Relaxed crystal structures

La2CoFeO6 (P21/c), relaxed in r2SCAN:
{"group": "P2_1/c", "cell": {"a": 7.743, "b": 5.494, "c": 5.45, "beta": 89.8}, "sites": [["La", "4e", 0.2576, 0.9969, 0.0183], ["Fe", "2c", 0, 0, 0.5], ["Co", "2d", 0.5, 0, 0.5], ["O", "4e", 0.2565, 0.0615, 0.4943], ["O", "4e", 0.0308, 0.7118, 0.2887], ["O", "4e", 0.4646, 0.7381, 0.2624]]}

La4Co2Fe2O11 (Pm), relaxed in r2SCAN:
{"group": "Pm", "cell": {"a": 5.635, "b": 7.752, "c": 5.523, "beta": 90.11}, "sites": [["La", "1a", 0.03, 0, 0.993], ["La", "1a", 0.5141, 0, 0.5198], ["La", "1b", 0.4378, 0.5, 0.4987], ["La", "1b", 0.9455, 0.5, 0.0191], ["Fe", "2c", -0.0211, 0.253, 0.5058], ["Co", "2c", 0.4859, 0.2454, 0.0144], ["O", "1a", 0.4453, 0, 0.0922], ["O", "1a", 0.9594, 0, 0.427], ["O", "1b", 0.0004, 0.5, 0.586], ["O", "2c", 0.2673, 0.2156, 0.7167], ["O", "2c", 0.6967, 0.3053, 0.283], ["O", "2c", 0.7617, 0.2207, 0.789], ["O", "2c", 0.2016, 0.3043, 0.2189]]}

La2CoO2Se2 (P42/nmc), relaxed in r2SCAN:
{"group": "P4_2/nmc", "origin": 1, "cell": {"a": 4.045, "c": 17.433}, "sites": [["Co", "2a", 0, 0, 0], ["Se", "4d", 0, 0.5, 0.0777], ["La", "4d", 0, 0.5, 0.321], ["O", "4c", 0, 0, 0.2486]]}

La2CoO2S2 (P42/nmc), relaxed in r2SCAN:
{"group": "P4_2/nmc", "origin": 1, "cell": {"a": 3.97, "c": 16.734}, "sites": [["Co", "2a", 0, 0, 0], ["S", "4d", 0, 0.5, 0.0733], ["La", "4d", 0, 0.5, 0.3259], ["O", "4c", 0, 0, 0.2486]]}

La2Co3O2Se4 (P-4m2), relaxed in r2SCAN:
{"group": "P-4m2", "cell": {"a": 4.01, "c": 14.17}, "sites": [["Co", "1a", 0, 0, 0], ["Co", "2f", 0.5, 0.5, 0.1875], ["Se", "2g", 0, 0.5, 0.0945], ["Se", "2g", 0, 0.5, 0.714], ["La", "2g", 0, 0.5, 0.4116], ["O", "1c", 0.5, 0.5, 0.5], ["O", "1d", 0, 0, 0.5]]}

La2Co7O2S8 (P-4m2), relaxed in r2SCAN:
{"group": "P-4m2", "cell": {"a": 3.834, "c": 23.73}, "sites": [["Co", "1a", 0, 0, 0], ["Co", "2f", 0.5, 0.5, 0.1056], ["Co", "2e", 0, 0, 0.2112], ["Co", "2f", 0.5, 0.5, 0.3155], ["S", "2g", 0, 0.5, 0.0529], ["S", "2g", 0, 0.5, 0.8417], ["S", "2g", 0, 0.5, 0.2639], ["S", "2g", 0, 0.5, 0.6289], ["La", "2g", 0, 0.5, 0.4442], ["O", "1c", 0.5, 0.5, 0.5], ["O", "1d", 0, 0, 0.5]]}
